Relaxed surfaces of Ni3Pt6Sb6InSn2 (Cmcm)

Miller indices refer to the conventional cell with roughly a = 13.0 Å, b = 7.5 Å, c = 13.4 Å. A slab's termination, or an adsorbate's site, needn't be the most stable one. Unless it was free, the lattice is the bulk crystal's, which may come from another functional.

A (001) slab with H added as an adsorbate (1 H, 2 In, 6 Ni, 12 Pt, 12 Sb and 4 Sn atoms), relaxed in r2SCAN with the first 24 atoms held:
37
Lattice="7.2913 0 0 3.6454 6.3146 0 0 0 27.8136" pbc="T T F"
Sb 4.877 0.006 5.915
Sb 8.493 2.094 5.915
Sb 4.877 4.182 5.913
Pt 3.642 2.095 7.102
Pt 7.302 4.207 7.102
Pt 3.657 6.294 7.102
Ni 1.24 2.094 8.579
In 6.082 2.094 8.589
Sn 2.436 4.199 8.58
Ni 4.858 4.215 8.579
Sn 6.082 6.304 8.58
Ni 8.503 6.288 8.579
Pt 3.639 2.095 10.089
Pt 7.303 4.21 10.089
Pt 3.658 6.292 10.089
Sb 4.877 0.007 11.274
Sb 8.492 2.095 11.274
Sb 4.877 4.182 11.278
Sb 6.06 2.133 14.036
Sb 2.444 4.22 14.039
Sb 6.06 6.308 14.039
Pt 7.278 0.022 15.224
Pt 3.633 2.104 15.225
Pt 7.298 4.22 15.225
Sn 4.861 0.011 16.696
Sn 8.497 2.11 16.695
In 4.849 4.23 16.692
Ni 2.428 0.029 16.768
Ni 6.082 2.095 16.775
Ni 9.697 4.226 16.768
Pt 3.635 2.109 18.176
Pt 7.292 4.221 18.176
Pt 7.279 0.021 18.336
Sb 5.99 2.254 19.413
Sb 2.379 4.111 19.411
Sb 6.187 6.309 19.411
H 7.249 0.069 19.9

A (001) slab with H added as an adsorbate (1 H, 2 In, 6 Ni, 12 Pt, 12 Sb and 4 Sn atoms), relaxed in r2SCAN with the first 24 atoms held:
37
Lattice="7.2913 0 0 3.6454 6.3146 0 0 0 27.8136" pbc="T T F"
Sb 4.877 0.006 5.915
Sb 8.493 2.094 5.915
Sb 4.877 4.182 5.913
Pt 3.642 2.095 7.102
Pt 7.302 4.207 7.102
Pt 3.657 6.294 7.102
Ni 1.24 2.094 8.579
In 6.082 2.094 8.589
Sn 2.436 4.199 8.58
Ni 4.858 4.215 8.579
Sn 6.082 6.304 8.58
Ni 8.503 6.288 8.579
Pt 3.639 2.095 10.089
Pt 7.303 4.21 10.089
Pt 3.658 6.292 10.089
Sb 4.877 0.007 11.274
Sb 8.492 2.095 11.274
Sb 4.877 4.182 11.278
Sb 6.06 2.133 14.036
Sb 2.444 4.22 14.039
Sb 6.06 6.308 14.039
Pt 7.278 0.022 15.224
Pt 3.633 2.104 15.225
Pt 7.298 4.22 15.225
Ni 6.081 2.096 16.648
Sn 1.229 2.119 16.709
In 4.846 4.235 16.706
Sn 8.487 6.31 16.709
Ni 2.432 0.03 16.787
Ni 9.695 4.224 16.787
Pt 7.254 0.064 18.249
Pt 3.675 2.105 18.255
Pt 7.276 4.184 18.255
Sb 6.058 2.136 19.366
Sb 2.446 4.222 19.413
Sb 6.057 6.307 19.413
H 6.036 2.175 21.079

A (001) slab with S added as an adsorbate (2 In, 6 Ni, 12 Pt, 1 S, 12 Sb and 4 Sn atoms), relaxed in r2SCAN with the first 24 atoms held:
37
Lattice="7.2913 0 0 3.6454 6.3146 0 0 0 27.8136" pbc="T T F"
Sb 4.877 0.006 5.915
Sb 8.493 2.094 5.915
Sb 4.877 4.182 5.913
Pt 3.642 2.095 7.102
Pt 7.302 4.207 7.102
Pt 3.657 6.294 7.102
Ni 1.24 2.094 8.579
In 6.082 2.094 8.589
Sn 2.436 4.199 8.58
Ni 4.858 4.215 8.579
Sn 6.082 6.304 8.58
Ni 8.503 6.288 8.579
Pt 3.639 2.095 10.089
Pt 7.303 4.21 10.089
Pt 3.658 6.292 10.089
Sb 4.877 0.007 11.274
Sb 8.492 2.095 11.274
Sb 4.877 4.182 11.278
Sb 6.06 2.133 14.036
Sb 2.444 4.22 14.039
Sb 6.06 6.308 14.039
Pt 7.278 0.022 15.224
Pt 3.633 2.104 15.225
Pt 7.298 4.22 15.225
In 4.874 4.187 16.554
Ni 2.435 0.019 16.731
Sn 4.878 0.026 16.716
Sn 8.476 2.103 16.717
Ni 9.702 4.216 16.733
Ni 6.086 2.087 17.028
Pt 3.577 2.109 18.156
Pt 7.322 4.272 18.154
Pt 3.754 6.124 18.228
Sb 2.546 0.022 19.44
Sb 9.644 4.119 19.439
Sb 5.728 2.712 19.621
S 6.895 0.707 20.337

A (001) slab with S added as an adsorbate (2 In, 6 Ni, 12 Pt, 1 S, 12 Sb and 4 Sn atoms), relaxed in r2SCAN with the first 24 atoms held:
37
Lattice="7.2913 0 0 3.6454 6.3146 0 0 0 27.8136" pbc="T T F"
Sb 4.877 0.006 5.915
Sb 8.493 2.094 5.915
Sb 4.877 4.182 5.913
Pt 3.642 2.095 7.102
Pt 7.302 4.207 7.102
Pt 3.657 6.294 7.102
Ni 1.24 2.094 8.579
In 6.082 2.094 8.589
Sn 2.436 4.199 8.58
Ni 4.858 4.215 8.579
Sn 6.082 6.304 8.58
Ni 8.503 6.288 8.579
Pt 3.639 2.095 10.089
Pt 7.303 4.21 10.089
Pt 3.658 6.292 10.089
Sb 4.877 0.007 11.274
Sb 8.492 2.095 11.274
Sb 4.877 4.182 11.278
Sb 6.06 2.133 14.036
Sb 2.444 4.22 14.039
Sb 6.06 6.308 14.039
Pt 7.278 0.022 15.224
Pt 3.633 2.104 15.225
Pt 7.298 4.22 15.225
Sn 4.895 0.009 16.664
Sn 8.481 2.08 16.664
In 4.83 4.263 16.673
Ni 2.471 0.036 16.761
Ni 6.066 2.122 16.796
Ni 9.67 4.193 16.761
Pt 3.679 2.146 18.162
Pt 7.239 4.201 18.162
Pt 7.216 0.13 18.296
Sb 2.343 4.016 19.419
Sb 6.287 6.294 19.419
Sb 5.982 2.268 19.467
S 4.029 5.651 20.477

A (001) slab with S added as an adsorbate (2 In, 6 Ni, 12 Pt, 1 S, 12 Sb and 4 Sn atoms), relaxed in r2SCAN with the first 24 atoms held:
37
Lattice="7.2913 0 0 3.6454 6.3146 0 0 0 27.8136" pbc="T T F"
Sb 4.877 0.006 5.915
Sb 8.493 2.094 5.915
Sb 4.877 4.182 5.913
Pt 3.642 2.095 7.102
Pt 7.302 4.207 7.102
Pt 3.657 6.294 7.102
Ni 1.24 2.094 8.579
In 6.082 2.094 8.589
Sn 2.436 4.199 8.58
Ni 4.858 4.215 8.579
Sn 6.082 6.304 8.58
Ni 8.503 6.288 8.579
Pt 3.639 2.095 10.089
Pt 7.303 4.21 10.089
Pt 3.658 6.292 10.089
Sb 4.877 0.007 11.274
Sb 8.492 2.095 11.274
Sb 4.877 4.182 11.278
Sb 6.06 2.133 14.036
Sb 2.444 4.22 14.039
Sb 6.06 6.308 14.039
Pt 7.278 0.022 15.224
Pt 3.633 2.104 15.225
Pt 7.298 4.22 15.225
Ni 2.435 0.027 16.744
Sn 1.223 2.115 16.72
Ni 6.081 2.097 16.683
In 4.849 4.229 16.715
Ni 9.696 4.219 16.744
Sn 8.494 6.313 16.72
Pt 7.263 0.048 18.228
Pt 3.67 2.102 18.23
Pt 7.282 4.187 18.23
Sb 2.446 4.216 19.401
Sb 6.062 6.304 19.401
Sb 6.06 2.133 19.45
S 6.064 2.126 21.696

A (001) slab (2 In, 6 Ni, 12 Pt, 12 Sb and 4 Sn atoms), relaxed in r2SCAN with the first 24 atoms held:
36
Lattice="7.2913 0 0 3.6454 6.3146 0 0 0 27.8136" pbc="T T F"
Sb 4.877 0.006 5.915
Sb 8.493 2.094 5.915
Sb 4.877 4.182 5.913
Pt 3.642 2.095 7.102
Pt 7.302 4.207 7.102
Pt 3.657 6.294 7.102
Ni 1.24 2.094 8.579
In 6.082 2.094 8.589
Sn 2.436 4.199 8.58
Ni 4.858 4.215 8.579
Sn 6.082 6.304 8.58
Ni 8.503 6.288 8.579
Pt 3.639 2.095 10.089
Pt 7.303 4.21 10.089
Pt 3.658 6.292 10.089
Sb 4.877 0.007 11.274
Sb 8.492 2.095 11.274
Sb 4.877 4.182 11.278
Sb 6.06 2.133 14.036
Sb 2.444 4.22 14.039
Sb 6.06 6.308 14.039
Pt 7.278 0.022 15.224
Pt 3.633 2.104 15.225
Pt 7.298 4.22 15.225
Ni 2.433 0.031 16.729
Sn 4.853 0.012 16.746
Ni 6.08 2.099 16.735
Sn 8.5 2.118 16.746
In 4.853 4.223 16.738
Ni 9.693 4.223 16.729
Pt 7.281 0.019 18.215
Pt 3.638 2.11 18.215
Pt 7.291 4.219 18.215
Sb 6.062 2.129 19.413
Sb 2.445 4.219 19.404
Sb 6.06 6.306 19.404
